Relaxed structures: I-42m Cu2ZnGeS4(001) on Pnma Sb2S3(100)

3 cells of Cu2ZnGeS4(001) on 2 of Sb2S3(100), with [1-10] along [010]; the film is strained by +3.2% and +0.5% in the plane and −2.3% along its normal. The learned potential PET-MAD placed the film on the substrate, for up to three pairs of terminations. DFT then relaxed up to 6 Å on each side of the interface, with the rest of the substrate held and the rest of the film rigid, and the same atoms of each slab alone.

The interface (30 Cu, 15 Ge, 108 S, 32 Sb and 15 Zn atoms), relaxed in r2SCAN+rVV10:
200
Lattice="-7.6777 0 0 -3.8389 -11.2201 0 0 0 61.44" pbc="T T F"
S -10.566 -9.139 6.715
S -6.727 -9.139 6.715
Sb -8.645 -10.792 7.405
Sb -4.806 -10.792 7.405
S -8.645 -6.275 7.456
S -4.806 -6.275 7.456
S -6.722 -1.448 8.532
S -2.883 -1.448 8.532
Sb -6.726 -7.391 8.643
Sb -2.887 -7.391 8.643
Sb -8.642 -3.622 9.393
Sb -4.803 -3.622 9.393
S -8.642 -9.914 9.675
S -4.803 -9.914 9.675
S -6.724 -4.971 10.427
S -2.885 -4.971 10.427
Sb -6.729 -0.419 10.768
Sb -2.89 -0.419 10.768
S -4.805 -2.197 11.443
S -0.966 -2.197 11.443
S -6.718 -7.751 12.446
S -2.879 -7.751 12.446
Sb -8.637 -5.997 13.098
Sb -4.799 -5.997 13.098
S -8.637 -10.539 13.37
S -4.799 -10.539 13.37
S -6.718 -4.241 14.218
S -2.879 -4.241 14.218
Sb -10.557 -9.272 14.463
Sb -6.718 -9.272 14.463
Sb -4.799 -1.948 15.119
Sb -0.96 -1.948 15.119
S -8.637 -6.979 15.364
S -4.799 -6.979 15.364
S -6.718 -0.681 16.212
S -2.879 -0.681 16.212
Sb -6.718 -5.224 16.484
Sb -2.879 -5.224 16.484
S -8.637 -3.47 17.136
S -4.799 -3.47 17.136
S -10.557 -9.08 18.167
S -6.718 -9.08 18.167
Sb -8.637 -10.834 18.82
Sb -4.799 -10.834 18.82
S -8.637 -6.291 19.091
S -4.799 -6.291 19.091
S -6.718 -1.369 19.94
S -2.879 -1.369 19.94
Sb -6.718 -7.558 20.185
Sb -2.879 -7.558 20.185
Sb -8.637 -3.662 20.84
Sb -4.799 -3.662 20.84
S -8.637 -9.851 21.085
S -4.799 -9.851 21.085
S -6.718 -4.929 21.934
S -2.879 -4.929 21.934
Sb -6.718 -0.387 22.206
Sb -2.879 -0.387 22.206
S -4.799 -2.14 22.858
S -0.96 -2.14 22.858
S -6.737 -7.832 23.844
S -2.896 -7.841 23.835
Sb -8.662 -5.96 24.531
Sb -4.814 -6.046 24.488
S -8.65 -10.564 24.876
S -4.82 -10.593 24.889
S -6.737 -4.32 25.562
S -2.898 -4.327 25.606
Sb -10.561 -9.147 25.936
Sb -6.752 -9.117 25.957
Sb -4.817 -1.619 26.482
Sb -0.982 -1.523 26.454
S -8.655 -7.095 26.736
S -4.817 -7.145 26.696
S -6.739 -0.608 27.764
S -2.898 -0.617 27.791
Sb -6.748 -5.179 27.881
Sb -2.916 -5.136 27.949
S -4.845 -3.45 28.511
S -8.644 -3.62 28.63
Cu -4.874 -2.215 30.381
Cu -8.577 -5.005 30.516
Cu -4.817 -9.273 30.782
S -10.394 -9.353 31.035
S -6.918 -9.171 31.019
S -2.828 -1.861 31.14
S -6.874 -1.725 31.117
S -6.568 -5.564 31.153
S -2.966 -5.441 31.179
Ge -10.54 -11.149 32.439
Zn -6.742 -11.121 32.413
Ge -6.763 -7.404 32.444
Zn -2.894 -7.439 32.435
Zn -6.735 -3.608 32.501
Ge -2.91 -3.614 32.516
S -4.735 -11.112 33.74
S -8.705 -11.13 33.763
S -8.598 -7.387 33.765
S -4.899 -7.416 33.752
S -4.757 -3.652 33.819
S -8.73 -3.649 33.811
Cu -8.656 -9.26 35.065
Cu -4.817 -9.27 35.073
Cu -4.817 -5.556 35.064
Cu -8.657 -5.53 35.079
Cu -4.818 -1.765 35.079
Cu -0.977 -1.748 35.06
S -6.739 -9.318 36.303
S -10.573 -9.204 36.301
S -2.9 -5.578 36.303
S -6.734 -5.464 36.301
S -6.739 -1.838 36.303
S -2.895 -1.724 36.301
Zn -10.578 -11.13 37.642
Ge -6.741 -11.131 37.638
Zn -6.74 -7.39 37.642
Ge -2.902 -7.391 37.638
Ge -6.741 -3.651 37.638
Zn -2.901 -3.65 37.642
S -8.59 -11.129 38.943
S -4.891 -11.135 38.943
S -8.73 -7.395 38.943
S -4.751 -7.389 38.943
S -4.891 -3.655 38.943
S -8.59 -3.649 38.943
Cu -8.658 -9.26 40.243
Cu -4.816 -9.263 40.233
Cu -8.654 -5.523 40.233
Cu -4.819 -5.52 40.243
Cu -4.816 -1.783 40.233
Cu -0.98 -1.78 40.243
S -10.578 -9.318 41.471
S -6.734 -9.204 41.469
S -6.739 -5.578 41.471
S -2.895 -5.464 41.469
S -2.9 -1.838 41.471
S -6.734 -1.724 41.469
Ge -10.579 -11.131 42.807
Zn -6.74 -11.13 42.811
Ge -6.741 -7.391 42.807
Zn -2.901 -7.39 42.811
Ge -2.902 -3.651 42.807
Zn -6.74 -3.65 42.811
S -8.73 -11.135 44.111
S -4.751 -11.129 44.111
S -8.59 -7.389 44.111
S -4.891 -7.395 44.111
S -8.73 -3.655 44.111
S -4.751 -3.649 44.111
Cu -8.654 -9.263 45.401
Cu -4.819 -9.26 45.411
Cu -8.658 -5.52 45.411
Cu -4.816 -5.523 45.401
Cu -4.819 -1.78 45.411
Cu -0.977 -1.783 45.401
S -6.739 -9.318 46.639
S -10.573 -9.204 46.638
S -2.9 -5.578 46.639
S -6.734 -5.464 46.638
S -6.739 -1.838 46.639
S -2.895 -1.724 46.638
Zn -10.578 -11.13 47.979
Ge -6.741 -11.131 47.975
Zn -6.74 -7.39 47.979
Ge -2.902 -7.391 47.975
Ge -6.741 -3.651 47.975
Zn -2.901 -3.65 47.979
S -8.59 -11.129 49.28
S -4.891 -11.135 49.28
S -8.73 -7.395 49.28
S -4.751 -7.389 49.28
S -4.891 -3.655 49.28
S -8.59 -3.649 49.28
Cu -8.652 -9.261 50.596
Cu -4.812 -9.262 50.566
Cu -8.651 -5.522 50.566
Cu -4.813 -5.521 50.596
Cu -4.812 -1.782 50.566
Cu -0.974 -1.781 50.596
S -10.585 -9.308 51.804
S -6.721 -9.204 51.8
S -6.746 -5.568 51.804
S -2.882 -5.464 51.8
S -2.907 -1.828 51.804
S -6.721 -1.724 51.8
Ge -10.578 -11.128 53.149
Ge -6.74 -7.388 53.149
Ge -2.901 -3.648 53.149
Zn -6.739 -11.124 53.2
Zn -2.9 -7.384 53.2
Zn -6.739 -3.644 53.2
S -8.765 -10.911 54.491
S -8.551 -7.589 54.491
S -4.926 -7.171 54.491
S -4.713 -3.849 54.491
S -8.765 -3.431 54.491
S -0.874 -0.109 54.491
Cu -4.828 -9.251 54.735
Cu -8.667 -5.511 54.735
Cu -4.828 -1.771 54.735

The strained slab of I-42m Cu2ZnGeS4(001) alone (30 Cu, 15 Ge, 60 S and 15 Zn atoms), relaxed in r2SCAN+rVV10:
120
Lattice="-7.6777 0 0 -3.8389 -11.2201 0 0 0 38.4" pbc="T T F"
Cu -4.822 -9.267 7.242
Cu -8.661 -5.526 7.242
Cu -4.822 -1.786 7.24
S -10.401 -9.348 7.475
S -6.921 -9.186 7.475
S -6.562 -5.607 7.474
S -3.082 -5.445 7.475
S -2.723 -1.868 7.473
S -6.92 -1.706 7.473
Zn -6.741 -11.138 8.826
Zn -2.902 -7.397 8.826
Zn -6.741 -3.656 8.826
Ge -10.58 -11.137 8.85
Ge -6.741 -7.396 8.85
Ge -2.902 -3.655 8.85
S -8.728 -11.143 10.17
S -4.754 -11.127 10.17
S -8.593 -7.387 10.17
S -4.889 -7.403 10.17
S -8.728 -3.663 10.17
S -4.754 -3.647 10.17
Cu -8.658 -9.265 11.457
Cu -4.82 -9.265 11.472
Cu -8.659 -5.525 11.472
Cu -4.819 -5.525 11.457
Cu -4.82 -1.785 11.472
Cu -0.98 -1.785 11.457
S -6.742 -9.319 12.697
S -10.575 -9.205 12.695
S -2.903 -5.579 12.697
S -6.737 -5.465 12.695
S -6.742 -1.839 12.697
S -2.898 -1.725 12.695
Zn -10.581 -11.132 14.037
Ge -6.743 -11.133 14.032
Zn -6.742 -7.392 14.037
Ge -2.904 -7.393 14.032
Ge -6.743 -3.653 14.032
Zn -2.903 -3.651 14.037
S -8.592 -11.13 15.337
S -4.893 -11.136 15.337
S -8.732 -7.396 15.337
S -4.753 -7.39 15.337
S -8.592 -3.65 15.337
S -4.893 -3.656 15.337
Cu -8.66 -9.262 16.637
Cu -4.818 -9.265 16.627
Cu -8.657 -5.525 16.627
Cu -4.821 -5.522 16.637
Cu -4.818 -1.785 16.627
Cu -0.983 -1.782 16.637
S -10.58 -9.319 17.865
S -6.737 -9.205 17.863
S -6.742 -5.579 17.865
S -2.898 -5.465 17.863
S -2.903 -1.839 17.865
S -6.737 -1.725 17.863
Ge -10.582 -11.133 19.201
Zn -6.742 -11.132 19.205
Ge -6.743 -7.393 19.201
Zn -2.903 -7.392 19.205
Zn -6.742 -3.651 19.205
Ge -2.904 -3.653 19.201
S -8.732 -11.136 20.505
S -4.753 -11.13 20.506
S -8.592 -7.39 20.506
S -4.893 -7.396 20.505
S -8.732 -3.656 20.505
S -4.753 -3.65 20.506
Cu -8.657 -9.265 21.795
Cu -4.821 -9.262 21.805
Cu -8.66 -5.522 21.805
Cu -4.818 -5.525 21.795
Cu -4.821 -1.782 21.805
Cu -0.979 -1.785 21.795
S -6.742 -9.319 23.033
S -10.575 -9.205 23.032
S -2.903 -5.579 23.033
S -6.737 -5.465 23.032
S -6.742 -1.839 23.033
S -2.898 -1.725 23.032
Zn -10.581 -11.132 24.373
Ge -6.743 -11.133 24.369
Zn -6.742 -7.392 24.373
Ge -2.904 -7.393 24.369
Ge -6.743 -3.653 24.369
Zn -2.903 -3.651 24.373
S -8.592 -11.13 25.674
S -4.893 -11.136 25.674
S -8.732 -7.396 25.674
S -4.753 -7.39 25.674
S -8.592 -3.65 25.674
S -4.893 -3.656 25.674
Cu -8.654 -9.263 26.99
Cu -4.814 -9.264 26.96
Cu -8.653 -5.524 26.96
Cu -4.816 -5.523 26.99
Cu -4.814 -1.784 26.96
Cu -0.977 -1.783 26.99
S -10.587 -9.309 28.198
S -6.723 -9.205 28.195
S -6.749 -5.569 28.198
S -2.884 -5.465 28.195
S -2.91 -1.829 28.198
S -6.723 -1.725 28.195
Ge -10.581 -11.129 29.543
Ge -6.742 -7.389 29.543
Ge -2.903 -3.649 29.543
Zn -6.741 -11.125 29.594
Zn -2.902 -7.385 29.594
Zn -6.741 -3.645 29.594
S -8.767 -10.912 30.884
S -8.554 -7.59 30.885
S -4.928 -7.172 30.884
S -4.715 -3.85 30.885
S -8.767 -3.432 30.884
S -0.876 -0.11 30.885
Cu -4.831 -9.252 31.129
Cu -8.669 -5.512 31.129
Cu -4.831 -1.772 31.129
